Relaxed surfaces of MoSSe (R3m)

Miller indices refer to the conventional cell with roughly a = 6.5 Å, c = 19.2 Å. A slab's termination, or an adsorbate's site, needn't be the most stable one. Unless it was free, the lattice is the bulk crystal's, which may come from another functional.

A (0001) slab (8 Mo, 8 S and 8 Se atoms), relaxed in r2SCAN+D4 with the first 8 atoms held:
24
Lattice="6.4785 0 0 -3.2393 5.6106 0 0 0 24.4373" pbc="T T F"
S 0 1.872 10.5
S -1.618 4.675 10.5
S 1.618 4.675 10.5
Se 3.239 1.87 10.686
Se -1.614 2.808 13.752
Se 1.614 2.808 13.752
Se 0 5.604 13.752
S 0 0 13.944
Se 0 1.869 7.287
Se -1.621 4.676 7.287
Se 1.621 4.676 7.287
S 3.239 1.87 7.487
Mo 0 0 8.982
Mo -1.618 2.806 8.984
Mo 1.618 2.806 8.984
Mo 0 5.609 8.984
Mo 1.619 0.935 15.446
Mo 4.86 0.935 15.446
Mo 0 3.74 15.448
Mo 3.239 3.742 15.446
S 3.239 0.002 16.96
S 1.622 2.804 16.96
S 4.857 2.804 16.96
Se 0 0 17.158

A (11-20) slab (16 Mo, 16 S and 16 Se atoms), relaxed in r2SCAN+D4:
48
Lattice="7.4662 0 0 1.8446 9.7115 0 0 0 27.5479" pbc="T T F"
S 7.182 0.699 6.553
Se 4.337 5.526 6.879
Mo 6.221 2.268 7.798
Se 1.823 7.557 8.418
S 3.697 8.697 8.595
S 4.217 2.435 8.928
Mo 7.263 0.414 8.962
Se 7.157 4.157 8.983
Mo 4.685 4.827 8.982
Se 2.677 4.791 10.463
S 5.513 6.427 10.523
Mo 3.263 7.224 10.541
Se 7.271 9.651 10.46
S 0.866 1.653 10.584
Mo 6.021 2.438 10.652
S 1.447 7.308 12.069
Se 4.215 8.926 12.102
Mo 9.265 9.682 12.106
Se 4.06 2.377 12.22
S 6.866 4.002 12.247
Mo 4.621 4.822 12.158
Mo 3.193 7.272 13.729
S 0.781 1.53 13.762
Mo 6.004 2.416 13.818
Se 2.688 4.788 13.782
S 5.436 6.385 13.786
Se 7.343 9.644 13.766
Se 8.715 7.232 15.328
S 4.055 8.858 15.301
Se 7.026 4.071 15.446
Mo 4.61 4.826 15.442
Mo 9.276 9.677 15.39
S 4.258 2.452 15.479
Mo 3.21 7.294 16.896
S 0.857 1.571 17.025
Mo 6.073 2.369 17.007
S 5.521 6.508 16.964
Se 2.616 4.795 17.088
Se 7.333 9.647 17.085
Mo 4.452 5.27 18.586
S 1.406 7.291 18.62
Se 4.346 9.013 18.565
Mo 1.874 9.683 18.566
S 6.508 3.841 18.953
Se 4.634 2.701 19.13
Mo 3.411 7.124 19.75
Se 7.148 0.671 20.669
S 4.371 5.555 20.995

A (10-17) slab (20 Mo, 20 S and 20 Se atoms), relaxed in r2SCAN+D4 with the first 20 atoms held:
60
Lattice="6.4785 0 0 -3.2393 14.5992 0 0 0 27.3899" pbc="T T F"
Mo 1.621 2.515 11.96
Mo 4.858 2.515 11.96
S 1.618 6.542 12.257
S 4.86 6.542 12.257
Se 1.614 0.086 12.65
Se 4.864 0.086 12.65
Mo 0 5.032 13.202
Mo 3.239 5.033 13.198
Se 3.239 9.139 13.331
S 0 9.055 13.497
S 0 2.69 13.721
Se 3.239 2.61 13.896
Mo -1.619 7.547 14.443
Mo 1.619 7.547 14.443
S -1.621 11.573 14.74
S 1.621 11.573 14.74
Se 1.625 5.117 15.133
Se 4.854 5.117 15.133
Mo 0 10.064 15.681
Mo 3.239 10.063 15.685
Se 0 7.643 7.216
S -1.625 11.099 7.217
S 1.625 11.099 7.217
S 3.239 7.778 7.269
Mo 0 9.653 8.215
Mo 3.239 9.65 8.235
Se 0 13.693 8.358
S 3.239 13.601 8.533
Mo -1.618 12.1 9.478
Mo 1.618 12.1 9.478
S 1.622 1.51 9.777
S 4.856 1.51 9.777
Se -1.606 9.572 10.134
Se 1.606 9.572 10.134
Mo 0 0 10.718
Mo 0 14.597 10.72
Se 0 4.112 10.838
S 3.239 4.022 11.013
S 0 12.251 11.239
Se 3.239 12.169 11.408
Se 0 14.145 15.764
S 3.239 14.048 15.917
S 3.239 7.721 16.202
Se 0 7.637 16.379
Mo -1.621 12.589 16.918
Mo 1.621 12.589 16.918
S 1.609 2.016 16.981
S 4.869 2.016 16.981
Se -1.616 10.162 17.622
Se 1.616 10.162 17.622
Mo 0 0.515 18.062
Mo 3.239 0.562 18.076
S 0 12.838 18.677
Se 3.239 12.719 18.859
Mo 1.426 2.96 19.03
Mo 5.053 2.96 19.03
Se 0 4.935 19.134
Se 1.59 0.777 20.068
Se 4.889 0.777 20.068
S 3.239 3.898 20.152

A (10-17) slab (20 Mo, 20 S and 20 Se atoms), relaxed in r2SCAN+D4 with the first 20 atoms held:
60
Lattice="6.4785 0 0 -3.2393 14.5992 0 0 0 27.3899" pbc="T T F"
Mo 1.621 2.515 11.96
Mo 4.858 2.515 11.96
S 1.618 6.542 12.257
S 4.86 6.542 12.257
Se 1.614 0.086 12.65
Se 4.864 0.086 12.65
Mo 0 5.032 13.202
Mo 3.239 5.033 13.198
Se 3.239 9.139 13.331
S 0 9.055 13.497
S 0 2.69 13.721
Se 3.239 2.61 13.896
Mo -1.619 7.547 14.443
Mo 1.619 7.547 14.443
S -1.621 11.573 14.74
S 1.621 11.573 14.74
Se 1.625 5.117 15.133
Se 4.854 5.117 15.133
Mo 0 10.064 15.681
Mo 3.239 10.063 15.685
Se 0 7.637 7.198
S -1.626 11.088 7.222
S 1.626 11.088 7.222
S 3.239 7.76 7.264
Mo 0 9.647 8.216
Mo 3.239 9.638 8.238
Se 0 13.688 8.359
S 3.239 13.597 8.535
Mo -1.618 12.095 9.478
Mo 1.618 12.095 9.478
S 1.622 1.508 9.777
S 4.856 1.508 9.777
Se -1.606 9.567 10.136
Se 1.606 9.567 10.136
Mo 0 -0.001 10.718
Mo 0 14.595 10.72
Se 0 4.112 10.838
S 3.239 4.022 11.013
S 0 12.25 11.239
Se 3.239 12.169 11.409
Se 0 14.146 15.775
S 3.239 14.064 15.93
S 3.239 7.721 16.202
Se 0 7.64 16.378
Mo -1.621 12.587 16.92
Mo 1.621 12.587 16.92
S 1.644 2.012 17.029
S 4.834 2.012 17.029
Se -1.617 10.16 17.621
Se 1.617 10.16 17.621
Mo 0 0.531 18.076
Mo 3.239 0.532 18.103
S 0 12.805 18.681
Se 0 4.753 18.769
Se 3.239 12.726 18.857
Mo 1.587 2.956 19.102
Mo 4.892 2.956 19.102
Se 1.586 0.736 20.079
Se 4.893 0.736 20.079
S 3.239 3.844 20.422

A (01-18) slab (20 Mo, 20 S and 20 Se atoms), relaxed in r2SCAN+D4 with the first 24 atoms held:
60
Lattice="6.4785 0 0 0 16.2973 0 0 0 27.5352" pbc="T T F"
Se 0 14.722 11.739
Mo 0 2.535 11.809
Mo 3.239 2.537 11.812
S 3.239 14.804 11.913
S 3.239 4.855 12.458
Se 0 4.927 12.629
Se 1.614 12.155 12.848
Se 4.864 12.155 12.848
Mo 1.619 16.258 12.921
Mo 4.86 16.258 12.921
S 1.618 2.277 13.572
S 4.86 2.277 13.572
Se 3.239 9.571 13.964
Mo 0 13.684 14.037
Mo 3.239 13.681 14.034
S 0 9.653 14.138
S 0 16.001 14.683
Se 3.239 16.074 14.854
Se 1.625 7.004 15.072
Se 4.854 7.004 15.072
Mo 1.621 11.107 15.145
Mo 4.858 11.107 15.145
S 1.621 13.424 15.796
S 4.858 13.424 15.796
Se 0 8.844 7.277
S 3.239 8.905 7.494
Se 1.621 6.187 8.402
Se 4.857 6.187 8.402
Mo 1.611 10.191 8.614
Mo 4.868 10.191 8.614
Se 3.239 3.583 9.511
Mo 0 7.716 9.599
Mo 3.239 7.713 9.606
S 0 3.664 9.692
S 0 10.017 10.325
Se 3.239 10.121 10.494
Se 1.622 1.006 10.623
Se 4.856 1.006 10.623
Mo 1.621 5.115 10.696
Mo 4.858 5.115 10.696
S 1.617 7.422 11.347
S 4.862 7.422 11.347
Se 0 4.358 16.225
S 3.239 4.499 16.347
Mo 0 8.532 16.255
Mo 3.239 8.534 16.257
S 3.239 10.851 16.906
Se 0 10.926 17.088
Mo 1.625 5.954 17.36
Mo 4.853 5.954 17.36
Se 1.628 1.75 17.516
Se 4.85 1.75 17.516
S 1.621 8.269 18.015
S 4.857 8.269 18.015
Mo 3.239 3.371 18.437
Mo 0 3.445 18.581
S 0 5.762 19.115
Se 3.239 5.754 19.321
S 1.6 3.065 20.21
S 4.878 3.065 20.21
